Relaxed structures from a DFT study of Se on S's site in free-standing monolayer 1T-PtS2

They can include metastable forms and reference structures, such as a clean host or a free molecule. Learned potentials proposed many of the starting structures, and made any amorphous part.

A slab (Pt25S49Se, charge +2), relaxed in r2SCAN+rVV10:
75
Lattice="17.6178 0 0 -8.8089 15.2574 0 0 0 18" pbc="T T F"
S 1.756 7.126 7.445
S 5.266 7.087 7.447
S 8.804 7.085 7.436
S 12.322 7.122 7.427
S -1.766 7.157 7.431
S 7.036 10.159 7.422
S 5.244 1.001 7.545
S 8.842 1 7.545
S 7.035 4.012 7.511
S 10.608 4.019 7.539
S -0.04 4.072 7.467
S 14.118 4.064 7.462
S -3.529 10.207 7.476
S 0 10.209 7.486
S 3.516 10.201 7.471
S 10.565 10.193 7.452
S -5.299 13.249 7.538
S -1.763 13.244 7.534
S 8.827 13.286 7.533
S 1.663 0.996 7.616
S 12.43 1.001 7.619
S 15.87 0.986 7.599
S 3.464 4.018 7.551
S 1.773 13.252 7.551
S 5.258 13.299 7.552
Pt -1.766 3.11 8.749
Pt 1.707 3.071 8.73
Pt 12.361 3.079 8.722
Pt -3.526 6.132 8.677
Pt -0.016 6.134 8.688
Pt 3.507 6.088 8.707
Pt 7.037 6.084 8.701
Pt 10.567 6.089 8.691
Pt 5.277 9.137 8.684
Pt 8.802 9.135 8.673
Pt -1.767 9.178 8.709
Pt 1.759 9.163 8.708
Pt 12.323 9.159 8.691
Pt 7.043 12.166 8.711
Pt 7.044 0.008 8.779
Pt 10.605 0.003 8.814
Pt 5.251 3.048 8.766
Pt 8.825 3.05 8.76
Pt -3.531 12.217 8.76
Pt 0.001 12.22 8.767
Pt 3.527 12.206 8.771
Pt 10.563 12.196 8.753
Pt -5.323 15.254 8.81
Pt 5.355 15.233 8.928
Pt 8.757 15.213 8.926
S -3.536 8.142 9.931
S -0.005 8.145 9.942
S 3.522 8.117 9.931
S 7.042 8.118 9.919
S 10.56 8.116 9.915
S 8.79 11.133 9.944
S 3.441 2.055 10.034
S 7.041 2.064 10
S 10.637 2.066 10.03
S 1.709 5.1 9.972
S 5.274 5.103 9.983
S 8.805 5.105 9.975
S 12.363 5.105 9.959
S -1.776 5.153 9.953
S 5.301 11.138 9.955
S -5.3 11.162 9.974
S -1.767 11.186 9.99
S 1.768 11.169 9.99
S -3.532 14.249 10.022
S 0.003 14.255 10.025
S 7.048 14.059 10.094
S -7.046 14.187 10.087
S 3.53 14.21 10.095
S 14.693 1.819 10.429
Se -0.603 1.815 10.578

A slab (Pt25S49Se, charge +2), relaxed in r2SCAN+rVV10:
75
Lattice="17.6178 0 0 -8.8089 15.2574 0 0 0 18" pbc="T T F"
S 16.422 1.481 7.5
S -0.124 3.342 7.498
S 1.917 0.927 7.827
S 3.55 4.043 7.772
S 1.698 7.069 7.844
S 5.268 7.123 7.828
S 8.81 7.12 7.849
S 7.036 10.186 7.829
S 8.845 13.212 7.774
S 5.299 13.306 7.846
S 5.32 0.969 7.92
S 8.828 0.998 7.934
S 12.345 1.056 7.908
S 7.062 4.048 7.862
S 10.566 4.067 7.908
S 14.046 4.095 7.912
S -1.788 7.09 7.905
S 12.332 7.125 7.907
S -3.497 10.165 7.934
S -0.015 10.178 7.891
S 3.495 10.19 7.867
S 10.596 10.169 7.863
S -5.226 13.217 7.921
S -1.74 13.211 7.947
S 1.75 13.234 7.892
Pt 0.069 0.022 8.992
Pt 1.775 2.98 8.99
Pt 5.293 3.045 9.095
Pt 8.803 3.054 9.147
Pt 3.508 6.074 9.053
Pt 7.036 6.107 9.081
Pt 10.55 6.116 9.132
Pt 1.752 9.133 9.11
Pt -5.289 9.159 9.147
Pt 5.279 9.159 9.078
Pt 8.801 9.163 9.081
Pt -7.037 12.202 9.097
Pt 3.538 12.227 9.111
Pt 7.065 12.234 9.055
Pt 14.087 0.042 9.164
Pt 12.306 3.073 9.177
Pt 15.79 3.087 9.181
Pt -0.038 6.089 9.161
Pt 14.063 6.115 9.175
Pt -1.752 9.142 9.167
Pt -3.504 12.192 9.185
Pt 0.018 12.196 9.169
Pt -5.24 15.231 9.178
Pt -1.74 15.248 9.185
Pt 1.777 15.256 9.169
S 3.507 2.093 10.343
S 1.74 5.01 10.269
S 5.265 5.091 10.309
S 0.018 8.081 10.332
S 3.526 8.097 10.32
S 7.033 8.145 10.313
S 5.321 11.207 10.321
S 8.795 11.204 10.31
S -7.105 14.225 10.345
S 3.581 14.254 10.335
S 7.103 14.298 10.272
S 10.56 2.041 10.422
S 7.033 2.052 10.394
S 14.08 2.063 10.427
S -1.792 5.083 10.423
S 8.777 5.105 10.361
S 12.293 5.11 10.419
S -3.532 8.142 10.42
S 10.539 8.156 10.361
S -5.307 11.192 10.394
S -1.736 11.164 10.425
S 1.811 11.161 10.362
S 0.034 14.231 10.426
Se 0.038 2.011 10.502
S -3.497 14.225 10.451

A slab (Pt25S49Se, charge +2), relaxed in r2SCAN+rVV10:
75
Lattice="17.6178 0 0 -8.8089 15.2574 0 0 0 18" pbc="T T F"
S 7.051 4.068 7.643
S 5.284 7.129 7.643
S 8.808 7.124 7.631
S 12.325 7.115 7.642
S 10.559 10.171 7.643
S 1.749 1.012 7.689
S 5.281 1.008 7.655
S 8.804 1.015 7.655
S 12.342 1.021 7.679
S 15.875 1.033 7.718
S -0.015 4.062 7.687
S 3.517 4.066 7.703
S 10.567 4.063 7.658
S 14.096 4.066 7.664
S -1.767 7.123 7.653
S 1.75 7.121 7.654
S -3.517 10.179 7.671
S 0.005 10.175 7.657
S 3.52 10.172 7.655
S 7.038 10.175 7.651
S -5.288 13.219 7.655
S -1.759 13.23 7.654
S 1.758 13.222 7.666
S 5.294 13.235 7.682
S 8.803 13.23 7.672
Pt 10.56 0.004 8.915
Pt 14.1 0.008 8.95
Pt 8.808 3.048 8.897
Pt 1.752 3.051 8.917
Pt 5.29 3.051 8.893
Pt 12.328 3.067 8.903
Pt -0.016 6.11 8.919
Pt 3.526 6.109 8.893
Pt 7.054 6.112 8.893
Pt 10.557 6.099 8.885
Pt 14.086 6.105 8.898
Pt -1.755 9.159 8.902
Pt 1.76 9.158 8.905
Pt 5.282 9.158 8.898
Pt 8.795 9.151 8.887
Pt 12.326 9.153 8.888
Pt -3.517 12.215 8.902
Pt -0.009 12.205 8.903
Pt 3.523 12.199 8.914
Pt 7.054 12.194 8.906
Pt 10.565 12.2 8.9
Pt -5.285 15.242 8.919
Pt -1.761 15.256 8.905
Pt 15.841 3.075 8.953
Pt -8.8 15.241 8.954
S 7.045 2.034 10.147
S 5.296 5.093 10.13
S 8.802 5.086 10.137
S 12.319 5.103 10.148
S -3.529 8.138 10.129
S 0.002 8.145 10.145
S 3.522 8.138 10.145
S 7.042 8.138 10.142
S 10.557 8.133 10.125
S -5.289 11.187 10.132
S 3.513 14.237 10.123
S 3.532 2.027 10.156
S 10.565 2.042 10.158
S 14.071 2.051 10.187
S -1.782 5.116 10.171
S 1.758 5.102 10.157
S -1.767 11.188 10.157
S 1.756 11.187 10.155
S 5.286 11.181 10.159
S 8.814 11.171 10.151
S -7.032 14.213 10.165
S -3.516 14.242 10.152
S -0.008 14.24 10.159
S 7.046 14.216 10.188
Se -0.015 2.032 10.369

A slab (Pt25S49Se), relaxed in r2SCAN+rVV10:
75
Lattice="17.6178 0 0 -8.8089 15.2574 0 0 0 18" pbc="T T F"
S 8.809 7.12 7.649
S 1.749 1.024 7.716
S 5.28 1.015 7.669
S 8.809 1.016 7.659
S 12.337 1.015 7.671
S 15.867 1.025 7.718
S -0.001 4.056 7.717
S 3.528 4.072 7.66
S 7.048 4.069 7.653
S 10.569 4.069 7.653
S 14.09 4.071 7.662
S -1.758 7.118 7.67
S 1.758 7.118 7.67
S 5.286 7.121 7.653
S 12.331 7.122 7.653
S -3.523 10.173 7.659
S 0 10.172 7.662
S 3.523 10.173 7.659
S 7.047 10.171 7.653
S 10.571 10.171 7.653
S -5.287 13.228 7.67
S -1.762 13.223 7.662
S 1.762 13.223 7.663
S 5.286 13.229 7.671
S 8.808 13.219 7.663
Pt 3.525 -0.001 8.928
Pt 7.048 0 8.908
Pt 10.569 0 8.908
Pt 14.092 -0.001 8.93
Pt 1.784 3.066 8.949
Pt 5.291 3.053 8.907
Pt 8.808 3.052 8.9
Pt 12.325 3.053 8.908
Pt 0 6.107 8.928
Pt 3.529 6.108 8.908
Pt 7.049 6.104 8.897
Pt 10.569 6.104 8.897
Pt 14.089 6.109 8.908
Pt -5.286 9.154 8.901
Pt -1.762 9.156 8.908
Pt 1.762 9.156 8.908
Pt 5.286 9.154 8.901
Pt 8.809 9.153 8.898
Pt -3.523 12.206 8.908
Pt 0 12.206 8.907
Pt 3.523 12.206 8.909
Pt 7.045 12.2 8.909
Pt 10.572 12.199 8.908
Pt 15.833 3.066 8.952
Pt 8.808 15.233 8.951
S 5.293 5.09 10.148
S 8.808 5.087 10.143
S 12.325 5.09 10.148
S 7.048 8.136 10.144
S 10.569 8.136 10.144
S 8.809 11.18 10.149
S 3.549 2.038 10.173
S 7.052 2.036 10.15
S 10.565 2.036 10.151
S 14.067 2.038 10.175
S -1.777 5.109 10.174
S 1.777 5.108 10.173
S -3.527 8.142 10.151
S 0 8.148 10.159
S 3.527 8.142 10.151
S -5.284 11.184 10.152
S -1.762 11.189 10.152
S 1.761 11.189 10.152
S 5.284 11.184 10.152
S -7.036 14.216 10.174
S -3.516 14.236 10.158
S 0 14.24 10.152
S 3.515 14.236 10.159
S 7.036 14.216 10.175
Se 0 2.036 10.351

A slab (Pt25S49Se, charge +1, net moment 1 μB), relaxed in r2SCAN+rVV10:
75
Lattice="17.6178 0 0 -8.8089 15.2574 0 0 0 18" pbc="T T F"
S 7.05 4.069 7.643
S 5.284 7.127 7.646
S 8.808 7.121 7.636
S 12.33 7.118 7.644
S 10.566 10.171 7.643
S 1.751 1.016 7.697
S 5.281 1.012 7.657
S 8.81 1.015 7.655
S 12.343 1.018 7.674
S 15.873 1.032 7.719
S -0.01 4.059 7.7
S 3.521 4.068 7.685
S 10.571 4.066 7.655
S 14.096 4.068 7.664
S -1.761 7.12 7.662
S 1.753 7.118 7.66
S -3.52 10.175 7.658
S 0.003 10.174 7.658
S 3.523 10.174 7.655
S 7.041 10.174 7.651
S -5.285 13.224 7.658
S -1.759 13.226 7.654
S 1.763 13.223 7.662
S 5.291 13.236 7.675
S 8.806 13.226 7.672
Pt 7.048 -0.001 8.902
Pt 10.567 0.001 8.909
Pt 14.098 0.006 8.943
Pt 1.764 3.055 8.929
Pt 5.291 3.052 8.895
Pt 8.808 3.051 8.896
Pt 12.328 3.061 8.905
Pt -0.009 6.107 8.924
Pt 3.528 6.107 8.896
Pt 7.049 6.108 8.89
Pt 10.564 6.103 8.888
Pt 14.087 6.108 8.902
Pt -1.76 9.159 8.903
Pt 1.761 9.157 8.905
Pt 5.284 9.156 8.898
Pt 8.803 9.152 8.889
Pt 12.329 9.154 8.892
Pt -3.519 12.208 8.9
Pt -0.003 12.207 8.902
Pt 3.524 12.204 8.91
Pt 7.05 12.197 8.905
Pt 10.571 12.199 8.901
Pt -5.282 15.249 8.918
Pt 15.837 3.071 8.957
Pt 8.815 15.239 8.952
S 7.047 2.035 10.143
S 5.295 5.09 10.138
S 8.804 5.089 10.135
S 12.321 5.098 10.147
S -3.53 8.142 10.139
S 0 8.147 10.147
S 3.525 8.138 10.145
S 7.046 8.136 10.14
S 10.563 8.135 10.129
S -5.286 11.185 10.137
S 8.813 11.175 10.147
S 3.515 14.237 10.142
S 3.54 2.031 10.161
S 10.565 2.039 10.151
S 14.067 2.046 10.185
S -1.781 5.115 10.174
S 1.767 5.103 10.165
S -1.764 11.19 10.15
S 1.759 11.189 10.151
S 5.285 11.183 10.154
S -7.031 14.216 10.166
S -3.516 14.238 10.15
S -0.004 14.242 10.151
S 7.043 14.216 10.184
Se -0.01 2.034 10.364

A slab (Pt25S49Se, charge +1, net moment 1 μB), relaxed in HSE06:
75
Lattice="17.6268 0 0 -8.8134 15.2653 0 0 0 18" pbc="T T F"
S 12.33 7.119 7.65
S 1.743 1 7.68
S 5.281 1.01 7.668
S 8.821 1.013 7.683
S 12.361 1.014 7.709
S 15.886 1.03 7.741
S -0.026 4.063 7.68
S 3.515 4.065 7.692
S 7.053 4.063 7.672
S 10.576 4.056 7.678
S 14.101 4.067 7.686
S -1.768 7.127 7.663
S 1.752 7.121 7.668
S 5.283 7.13 7.672
S 8.805 7.119 7.655
S -3.523 10.178 7.66
S 0.004 10.181 7.673
S 3.525 10.186 7.683
S 7.038 10.184 7.679
S 10.567 10.172 7.65
S -5.288 13.224 7.663
S -1.757 13.231 7.673
S 1.771 13.235 7.689
S 8.81 13.232 7.686
S 5.295 13.251 7.709
Pt 10.58 0.001 8.917
Pt 1.742 3.041 8.883
Pt 8.813 3.049 8.905
Pt 5.282 3.052 8.886
Pt 12.339 3.06 8.915
Pt -0.017 6.108 8.895
Pt 3.521 6.101 8.886
Pt 7.05 6.106 8.89
Pt 10.568 6.104 8.882
Pt 14.088 6.119 8.888
Pt -1.765 9.163 8.889
Pt 1.76 9.159 8.897
Pt 5.284 9.161 8.905
Pt 8.807 9.154 8.882
Pt 12.334 9.157 8.874
Pt -3.523 12.209 8.889
Pt 0.002 12.213 8.902
Pt 3.528 12.216 8.917
Pt 7.057 12.21 8.915
Pt 10.58 12.195 8.888
Pt -5.295 15.25 8.895
Pt -1.764 15.263 8.897
Pt 14.115 0.008 8.958
Pt 15.846 3.076 8.951
Pt 8.824 15.239 8.951
S 3.509 2.024 10.116
S 7.036 2.039 10.118
S 10.573 2.043 10.137
S -1.785 5.125 10.139
S 1.745 5.081 10.116
S 5.286 5.087 10.113
S 8.809 5.093 10.119
S 12.328 5.106 10.12
S -3.535 8.148 10.106
S -0.006 8.141 10.116
S 3.521 8.127 10.118
S 7.053 8.135 10.119
S 10.571 8.139 10.1
S -5.287 11.183 10.106
S -1.766 11.193 10.118
S 1.762 11.188 10.128
S 5.293 11.188 10.137
S 8.823 11.177 10.121
S -7.031 14.21 10.139
S -3.529 14.243 10.116
S 3.523 14.246 10.149
S -0.006 14.25 10.128
S 14.084 2.049 10.179
S 7.054 14.226 10.179
Se -0.019 2.025 10.35

A slab (Pt25S49Se), relaxed in HSE06:
75
Lattice="17.6268 0 0 -8.8134 15.2653 0 0 0 18" pbc="T T F"
S 1.751 1.025 7.742
S 5.282 1.015 7.693
S 8.813 1.016 7.68
S 12.345 1.015 7.693
S 15.876 1.025 7.742
S 0 4.057 7.742
S 3.53 4.074 7.684
S 7.051 4.07 7.672
S 10.575 4.07 7.672
S 14.097 4.073 7.684
S -1.758 7.12 7.693
S 1.758 7.12 7.693
S 5.288 7.125 7.672
S 8.813 7.124 7.666
S 12.339 7.125 7.672
S -3.524 10.178 7.68
S 0 10.177 7.684
S 3.523 10.178 7.68
S 7.05 10.177 7.672
S 10.577 10.177 7.672
S -5.289 13.236 7.693
S -1.763 13.23 7.684
S 1.763 13.23 7.684
S 5.289 13.236 7.693
S 8.813 13.225 7.684
Pt 3.528 -0.001 8.932
Pt 7.052 0 8.909
Pt 10.575 0 8.909
Pt 14.099 -0.001 8.933
Pt 5.295 3.055 8.909
Pt 8.813 3.054 8.899
Pt 12.332 3.055 8.909
Pt 0 6.11 8.932
Pt 3.53 6.112 8.909
Pt 7.053 6.107 8.894
Pt 10.574 6.107 8.895
Pt 14.096 6.112 8.909
Pt -5.289 9.159 8.9
Pt -1.763 9.161 8.909
Pt 1.763 9.161 8.91
Pt 5.289 9.159 8.9
Pt 8.813 9.157 8.895
Pt -3.524 12.212 8.91
Pt 0 12.213 8.908
Pt 3.524 12.212 8.91
Pt 7.049 12.205 8.909
Pt 10.578 12.205 8.909
Pt 1.785 3.066 8.955
Pt 15.841 3.066 8.955
Pt 8.813 15.239 8.955
S 7.057 2.037 10.131
S 10.57 2.037 10.131
S 5.297 5.094 10.128
S 8.813 5.091 10.12
S 12.33 5.094 10.128
S -3.53 8.146 10.131
S 3.53 8.146 10.131
S 7.053 8.141 10.12
S 10.574 8.141 10.12
S 0 8.152 10.14
S -5.286 11.189 10.131
S -1.762 11.195 10.133
S 1.762 11.195 10.133
S 5.286 11.189 10.131
S 8.813 11.185 10.128
S -3.516 14.243 10.14
S 0 14.248 10.133
S 3.516 14.243 10.141
S 3.553 2.039 10.157
S 14.074 2.039 10.157
S -1.779 5.111 10.157
S 1.779 5.111 10.157
S -7.039 14.222 10.157
S 7.039 14.222 10.157
Se 0 2.035 10.334

A slab (Pt25S49Se, charge +2), relaxed in HSE06:
75
Lattice="17.6268 0 0 -8.8134 15.2653 0 0 0 18" pbc="T T F"
S 12.322 7.116 7.64
S 10.56 10.17 7.644
S 1.741 0.994 7.672
S 5.276 1.012 7.669
S 8.82 1.014 7.688
S 12.377 1.014 7.723
S 10.579 4.045 7.694
S -0.029 4.073 7.661
S 3.509 4.062 7.704
S 7.06 4.064 7.688
S 14.104 4.068 7.692
S -1.773 7.135 7.653
S 1.755 7.122 7.662
S 5.289 7.134 7.681
S 8.803 7.119 7.657
S -3.517 10.184 7.676
S 0.009 10.183 7.671
S 3.525 10.186 7.685
S 7.033 10.193 7.689
S -5.287 13.218 7.662
S -1.756 13.24 7.672
S 1.771 13.237 7.683
S 8.813 13.236 7.699
S 5.305 13.261 7.724
S 15.904 1.037 7.758
Pt 7.047 0.003 8.9
Pt 10.58 0 8.919
Pt 1.727 3.038 8.868
Pt 8.818 3.044 8.919
Pt 5.278 3.054 8.891
Pt 12.353 3.061 8.924
Pt -0.023 6.116 8.885
Pt 3.521 6.1 8.887
Pt 7.059 6.112 8.909
Pt 10.563 6.097 8.879
Pt 14.085 6.122 8.882
Pt -1.757 9.167 8.891
Pt 1.763 9.158 8.896
Pt 5.284 9.167 8.912
Pt 8.799 9.154 8.88
Pt 12.33 9.154 8.866
Pt -3.516 12.214 8.895
Pt 0.001 12.216 8.901
Pt 3.527 12.215 8.916
Pt 7.063 12.215 8.928
Pt 10.581 12.188 8.891
Pt -5.297 15.241 8.896
Pt 14.129 0.012 8.984
Pt -1.766 3.09 8.956
Pt -8.786 15.24 8.972
S 3.497 2.019 10.113
S 7.034 2.04 10.127
S 10.584 2.039 10.148
S -1.784 5.139 10.135
S 1.733 5.081 10.107
S 5.286 5.089 10.107
S 8.815 5.091 10.133
S 12.332 5.111 10.122
S -3.537 8.148 10.095
S 0 8.143 10.114
S 3.521 8.127 10.121
S 7.053 8.142 10.13
S 10.565 8.135 10.094
S -5.286 11.178 10.101
S -1.761 11.195 10.128
S 1.761 11.186 10.126
S 5.292 11.194 10.146
S 8.828 11.173 10.128
S -7.018 14.198 10.146
S -3.525 14.247 10.119
S 3.522 14.245 10.136
S -0.008 14.253 10.129
S 14.103 2.058 10.199
S 7.069 14.228 10.204
Se -0.015 2.029 10.36

A slab (Pt25S49Se, charge -1, net moment 1 μB), relaxed in r2SCAN+rVV10:
75
Lattice="17.6178 0 0 -8.8089 15.2574 0 0 0 18" pbc="T T F"
S 8.804 1.019 7.646
S 3.527 4.068 7.649
S 7.052 4.082 7.622
S 10.575 4.076 7.629
S 14.029 4.106 7.605
S 5.282 7.123 7.637
S 8.806 7.122 7.624
S 12.329 7.112 7.629
S -3.528 10.176 7.647
S -0.001 10.171 7.643
S 3.521 10.174 7.641
S 7.043 10.175 7.639
S 10.561 10.161 7.622
S -1.765 13.225 7.645
S 1.762 13.224 7.644
S 1.747 1.025 7.717
S 5.279 1.018 7.669
S 12.338 1.018 7.655
S 15.875 1.022 7.716
S 0.004 4.05 7.715
S -1.76 7.115 7.654
S 1.759 7.116 7.655
S -5.29 13.228 7.67
S 5.288 13.228 7.658
S 8.811 13.221 7.652
Pt 3.523 0 8.927
Pt 7.047 0 8.898
Pt 10.569 0.004 8.89
Pt 14.091 0.001 8.917
Pt 1.78 3.064 8.948
Pt 5.301 3.056 8.898
Pt 8.798 3.052 8.883
Pt 12.327 3.056 8.888
Pt 15.839 3.061 8.94
Pt -0.002 6.105 8.915
Pt 3.526 6.105 8.895
Pt 7.047 6.105 8.878
Pt 10.567 6.106 8.876
Pt 14.088 6.105 8.888
Pt -5.292 9.165 8.884
Pt -1.766 9.155 8.89
Pt 1.76 9.156 8.891
Pt 5.284 9.156 8.885
Pt 8.807 9.154 8.879
Pt -3.523 12.206 8.898
Pt -0.001 12.207 8.889
Pt 3.522 12.207 8.892
Pt 7.047 12.203 8.898
Pt 10.576 12.19 8.9
Pt 8.806 15.236 8.949
S 10.568 2.036 10.137
S 5.294 5.091 10.133
S 8.804 5.086 10.119
S 12.324 5.091 10.126
S -3.526 8.138 10.137
S 3.524 8.144 10.136
S 7.047 8.137 10.129
S 10.568 8.141 10.119
S -0.003 8.151 10.142
S -1.759 11.188 10.135
S 1.76 11.19 10.136
S 5.28 11.185 10.138
S 8.809 11.178 10.135
S 0.002 14.239 10.135
S 3.51 14.237 10.144
S 3.539 2.033 10.176
S 7.046 2.025 10.153
S 14.062 2.043 10.152
S -1.784 5.11 10.151
S 1.775 5.108 10.162
S -5.277 11.194 10.154
S -7.037 14.229 10.178
S -3.514 14.236 10.154
S 7.035 14.219 10.165
Se 0.067 1.997 10.395

A slab (Pt25S49Se, charge -2), relaxed in r2SCAN+rVV10:
75
Lattice="17.6178 0 0 -8.8089 15.2574 0 0 0 18" pbc="T T F"
S 12.332 1.025 7.647
S 3.5 4.076 7.636
S 7.05 4.078 7.617
S 14.057 4.091 7.621
S -1.769 7.117 7.646
S 5.266 7.132 7.631
S 8.808 7.12 7.613
S -0.011 10.172 7.636
S 3.519 10.175 7.645
S 7.028 10.183 7.632
S 10.564 10.165 7.619
S 1.756 13.233 7.636
S 8.791 13.24 7.639
S 1.729 1.035 7.699
S 5.287 1.014 7.657
S 8.796 1.025 7.66
S 15.868 1.026 7.727
S -0.001 4.054 7.725
S 10.559 4.075 7.656
S 1.758 7.117 7.665
S 12.321 7.127 7.657
S -3.537 10.178 7.661
S -5.282 13.223 7.658
S -1.776 13.232 7.656
S 5.287 13.228 7.666
Pt 7.038 0.003 8.904
Pt 10.577 -0.001 8.894
Pt 14.086 0 8.927
Pt 12.338 3.049 8.896
Pt 1.779 3.063 8.945
Pt 5.304 3.052 8.889
Pt 8.789 3.059 8.896
Pt -3.519 6.101 8.896
Pt -0.004 6.11 8.926
Pt 3.523 6.103 8.894
Pt 7.057 6.102 8.873
Pt 10.556 6.112 8.891
Pt -1.758 9.149 8.894
Pt 8.815 9.146 8.873
Pt 1.756 9.159 8.897
Pt 5.279 9.158 8.883
Pt 12.317 9.169 8.897
Pt -7.037 12.19 8.89
Pt -3.53 12.212 8.904
Pt 0.008 12.202 8.89
Pt 3.517 12.209 8.898
Pt 7.047 12.206 8.895
Pt 8.806 15.237 8.947
Pt -5.28 15.254 8.914
Pt 15.831 3.066 8.953
S 10.587 2.026 10.143
S 5.296 5.086 10.12
S 8.803 5.088 10.14
S 12.344 5.079 10.138
S -3.507 8.128 10.145
S 3.536 8.132 10.141
S 7.052 8.135 10.115
S 10.566 8.141 10.14
S -1.75 11.184 10.135
S 1.762 11.189 10.143
S 5.296 11.18 10.142
S 8.815 11.18 10.121
S 0.01 14.233 10.135
S 3.548 2.034 10.155
S 7.052 2.025 10.161
S 14.062 2.041 10.173
S -1.784 5.111 10.173
S 1.792 5.093 10.177
S -0.007 8.149 10.154
S -5.274 11.189 10.163
S -7.035 14.219 10.157
S -3.514 14.234 10.166
S 3.51 14.24 10.155
S 7.056 14.211 10.179
Se 0.053 2.006 10.387

A slab (Pt25S49Se, charge +2), relaxed in HSE06:
75
Lattice="17.6268 0 0 -8.8134 15.2653 0 0 0 18" pbc="T T F"
S 1.751 7.131 7.439
S 5.267 7.096 7.425
S 8.812 7.094 7.417
S 12.335 7.127 7.428
S -1.768 7.156 7.441
S 7.042 10.168 7.407
S 10.576 10.202 7.448
S 5.247 1 7.541
S 8.845 0.999 7.541
S 3.463 4.022 7.532
S 7.039 4.017 7.489
S 10.618 4.023 7.526
S -0.047 4.067 7.477
S 14.133 4.058 7.476
S -3.528 10.212 7.481
S -0.004 10.215 7.488
S 3.513 10.211 7.462
S -5.3 13.257 7.544
S -1.765 13.251 7.538
S 8.834 13.296 7.536
S 1.662 0.993 7.625
S 12.437 0.999 7.628
S 15.879 0.981 7.62
S 1.772 13.261 7.553
S 5.26 13.308 7.552
Pt 5.28 9.144 8.647
Pt 8.807 9.142 8.639
Pt 1.723 3.08 8.706
Pt 5.26 3.054 8.731
Pt 8.822 3.056 8.727
Pt 12.353 3.087 8.704
Pt -3.527 6.132 8.665
Pt -0.015 6.135 8.672
Pt 3.513 6.1 8.671
Pt 7.041 6.093 8.659
Pt 10.57 6.101 8.661
Pt -1.768 9.182 8.693
Pt 1.759 9.169 8.683
Pt 12.331 9.165 8.671
Pt -3.532 12.223 8.744
Pt 0 12.226 8.749
Pt 3.526 12.212 8.748
Pt 7.047 12.171 8.685
Pt 10.571 12.202 8.735
Pt 7.047 0.009 8.758
Pt 10.607 0.004 8.796
Pt -1.765 3.1 8.761
Pt -5.324 15.263 8.793
Pt 5.358 15.228 8.917
Pt 8.76 15.21 8.918
S 7.044 2.074 9.948
S 1.725 5.105 9.92
S 5.282 5.113 9.921
S 8.803 5.115 9.916
S 12.356 5.111 9.913
S -1.774 5.154 9.924
S -3.539 8.146 9.895
S -0.001 8.149 9.903
S 3.528 8.123 9.877
S 7.045 8.124 9.859
S 10.56 8.122 9.866
S 5.305 11.141 9.905
S 8.792 11.137 9.897
S -5.302 11.167 9.936
S 1.769 11.174 9.947
S 3.453 2.068 9.982
S 10.63 2.077 9.98
S -1.767 11.191 9.953
S -3.532 14.259 9.983
S 0 14.264 9.985
S 7.051 14.061 10.059
S -7.045 14.191 10.054
S 3.527 14.213 10.058
S 14.723 1.796 10.432
Se -0.644 1.781 10.593

A slab (Pt25S49Se), relaxed in HSE06:
75
Lattice="17.6268 0 0 -8.8134 15.2653 0 0 0 18" pbc="T T F"
S 1.753 1.023 7.742
S 5.285 1.014 7.693
S 8.816 1.014 7.68
S 12.347 1.014 7.693
S 15.878 1.023 7.742
S 0.002 4.056 7.742
S 3.532 4.072 7.684
S 7.054 4.069 7.672
S 10.578 4.069 7.672
S 14.099 4.072 7.685
S -1.755 7.119 7.693
S 1.76 7.119 7.693
S 5.29 7.123 7.672
S 8.816 7.123 7.666
S 12.341 7.123 7.673
S -3.521 10.177 7.68
S 0.002 10.175 7.684
S 3.526 10.177 7.68
S 7.052 10.175 7.672
S 10.579 10.175 7.672
S -5.287 13.235 7.693
S -1.761 13.229 7.684
S 1.765 13.229 7.684
S 5.291 13.235 7.693
S 8.816 13.223 7.684
Pt 5.298 3.054 8.909
Pt 8.816 3.053 8.899
Pt 12.334 3.054 8.909
Pt -3.528 6.11 8.909
Pt 0.002 6.108 8.933
Pt 3.533 6.11 8.909
Pt 7.055 6.106 8.894
Pt 10.577 6.106 8.895
Pt -5.286 9.158 8.9
Pt -1.761 9.159 8.909
Pt 1.765 9.159 8.909
Pt 5.291 9.158 8.9
Pt 8.816 9.156 8.894
Pt -7.046 12.204 8.909
Pt -3.522 12.21 8.909
Pt 0.002 12.211 8.908
Pt 3.527 12.21 8.909
Pt 7.051 12.204 8.909
Pt -5.283 15.262 8.932
Pt -1.759 15.263 8.909
Pt 1.764 15.263 8.909
Pt 5.288 15.263 8.932
Pt 1.788 3.065 8.955
Pt 15.844 3.065 8.955
Pt 8.816 15.238 8.955
S 7.059 2.036 10.131
S 10.572 2.036 10.131
S 5.299 5.092 10.128
S 8.816 5.089 10.12
S 12.332 5.092 10.128
S -3.527 8.145 10.131
S 3.532 8.145 10.131
S 7.055 8.139 10.12
S 10.576 8.139 10.12
S 0.002 8.151 10.14
S -5.284 11.187 10.131
S -1.76 11.194 10.132
S 1.765 11.194 10.132
S 5.289 11.187 10.131
S 8.816 11.183 10.128
S -3.514 14.241 10.14
S 0.002 14.246 10.132
S 3.518 14.241 10.14
S 3.556 2.037 10.156
S 14.076 2.037 10.157
S -1.777 5.11 10.157
S 1.781 5.11 10.157
S -7.037 14.221 10.156
S 7.042 14.221 10.157
Se 0.002 2.034 10.334
